Relaxed structures from a DFT study of interstitial Zr in ZrO2 (P21/c)

They can include metastable forms, forms that only their symmetry keeps from distorting, and reference structures, such as a clean host or a free molecule. Many lattices were held, and may come from another functional. Learned potentials proposed many of the starting structures, and made any amorphous part.

A supercell with the defect (96 O and 49 Zr atoms, charge -1, net moment 1 μB), relaxed in HSE06:
145
Lattice="-4.2917 -10.4497 -5.2508 4.2917 -10.4497 5.2508 -11.1685 5.2249 5.2802" pbc="T T T"
Zr -3.501 -10.233 -3.703
Zr -2.614 -7.581 -3.01
O -5.21 -9.2 -2.582
O -4.523 -11.847 -2.508
O -4.45 -6.505 -2.432
O -2.618 -14.776 -1.855
O -2.648 -9.468 -1.875
O -7.853 -9.625 -1.756
O -2.616 -4.298 -1.825
Zr -6.08 -10.713 -1.481
Zr -6.065 -5.472 -1.519
Zr -3.826 -13.291 -1.103
Zr -8.976 -8.074 -1.071
Zr -4.042 -8.08 -0.865
O -2.185 -6.95 -0.883
O -2.024 -17.381 -0.752
O -7.277 -12.226 -0.76
O -2.134 -12.131 -0.782
O -12.414 -6.926 -0.767
O -7.269 -6.974 -0.746
O -10.441 -3.975 -0.163
O -0.244 -19.658 -0.147
O -5.37 -14.427 -0.135
O -0.235 -14.434 -0.131
O -10.547 -9.193 -0.102
O -0.254 -9.163 -0.149
O -5.385 -3.962 -0.096
O -0.231 -3.974 -0.133
O -4.914 -11.764 0.135
O -5.532 -9.283 0.052
O -10.093 -6.498 0.148
O -5.001 -6.494 0.213
O -13.191 -3.679 0.713
O -3.032 -13.971 0.785
O -8.199 -3.475 0.814
O -3.063 -3.519 0.795
O -3.077 -8.762 0.867
O -8.271 -8.697 0.877
Zr -11.437 -2.394 0.995
Zr -6.501 -12.861 1.115
Zr -1.353 -12.805 1.105
Zr -11.669 -7.596 1.131
Zr -1.348 -7.63 1.08
Zr -6.489 -2.381 1.123
Zr -1.359 -2.407 1.094
Zr -1.228 -18.15 1.174
Zr -6.554 -7.63 1.191
Zr -4.2 -15.477 1.526
Zr 0.914 -15.316 1.535
Zr 0.902 -10.211 1.512
Zr -9.378 -5.004 1.535
Zr -4.256 -4.998 1.549
Zr 0.89 -5.011 1.499
Zr -4.289 -10.274 1.596
Zr -9.418 -10.237 1.564
Zr -4.23 0.223 1.551
O -7.677 -11.318 1.838
O -2.533 -6.13 1.809
O -7.659 -0.861 1.827
O -2.497 -16.585 1.862
O -2.548 -11.352 1.857
O -12.878 -6.145 1.893
O -7.687 -6.1 1.868
O -2.568 -0.947 1.863
O -5.778 -14.343 2.484
O -0.692 -14.249 2.534
O -10.976 -9.093 2.526
O -0.665 -9.087 2.49
O -10.889 -3.908 2.507
O -5.813 -3.885 2.527
O -0.666 -3.911 2.488
O -5.82 1.348 2.506
O -5.828 -9.103 2.598
O -5.359 -11.802 2.737
O -0.192 -11.745 2.748
O -0.188 -6.574 2.737
O -10.397 -1.303 2.746
O -5.339 -17.028 2.763
O -10.522 -11.784 2.816
O -10.516 -6.556 2.772
O -5.365 -6.571 2.796
O -5.371 -1.361 2.78
O -8.597 -14.785 3.398
O -3.466 -14.794 3.424
O 1.678 -9.527 3.398
O -8.607 -4.313 3.446
O -3.483 -4.348 3.431
O -8.62 0.916 3.441
O -8.659 -9.57 3.483
O -3.498 -9.581 3.469
Zr -6.9 -15.907 3.73
Zr -12.1 -10.661 3.746
Zr -1.754 -10.65 3.743
Zr -1.758 -5.457 3.719
Zr -12.098 -5.437 3.719
Zr -12.046 -0.194 3.696
Zr -6.926 -0.215 3.743
Zr -6.923 -10.652 3.754
Zr -6.916 -5.428 3.76
Zr -4.623 -13.277 4.123
Zr -9.832 -2.824 4.145
Zr -9.789 -13.319 4.166
Zr 0.444 -13.266 4.167
Zr -4.677 -8.053 4.19
Zr 0.525 -8.05 4.18
Zr -9.832 -8.032 4.164
Zr -4.687 -2.842 4.173
Zr -9.834 2.407 4.181
O -8.041 -12.221 4.408
O -2.906 -12.192 4.445
O -8.101 -6.937 4.45
O 2.15 -12.15 4.457
O -2.946 -6.949 4.456
O -8.111 -1.712 4.478
O -1.073 -9.166 5.125
O -6.267 -9.143 5.184
O -6.25 -3.952 5.161
O -5.641 -11.634 5.301
O -0.628 -11.708 5.393
O -10.965 -6.474 5.384
O -5.779 -6.482 5.4
O -0.605 -6.502 5.376
O -10.972 -1.281 5.364
O -5.791 -1.28 5.421
O -10.988 3.922 5.37
O -10.71 -11.834 5.587
O 1.262 -8.78 6.044
O -3.905 -8.704 6.067
O -9.119 -8.567 6.079
O -9.081 -3.487 6.056
O -3.915 -3.523 6.065
O -9.076 1.711 6.063
Zr -7.347 -7.592 6.372
Zr -2.18 -7.619 6.36
Zr -7.36 -2.392 6.38
Zr -5.105 -10.204 6.797
Zr -5.1 -5.01 6.799
O -8.36 -11.047 6.92
O -8.533 -6.067 7.088
O -3.377 -6.129 7.091
O -8.554 -0.893 7.105
O -6.656 -9.055 7.803
O -6.649 -3.868 7.78
O -6.213 -6.544 8.019
Zr -7.792 -5.455 9.001
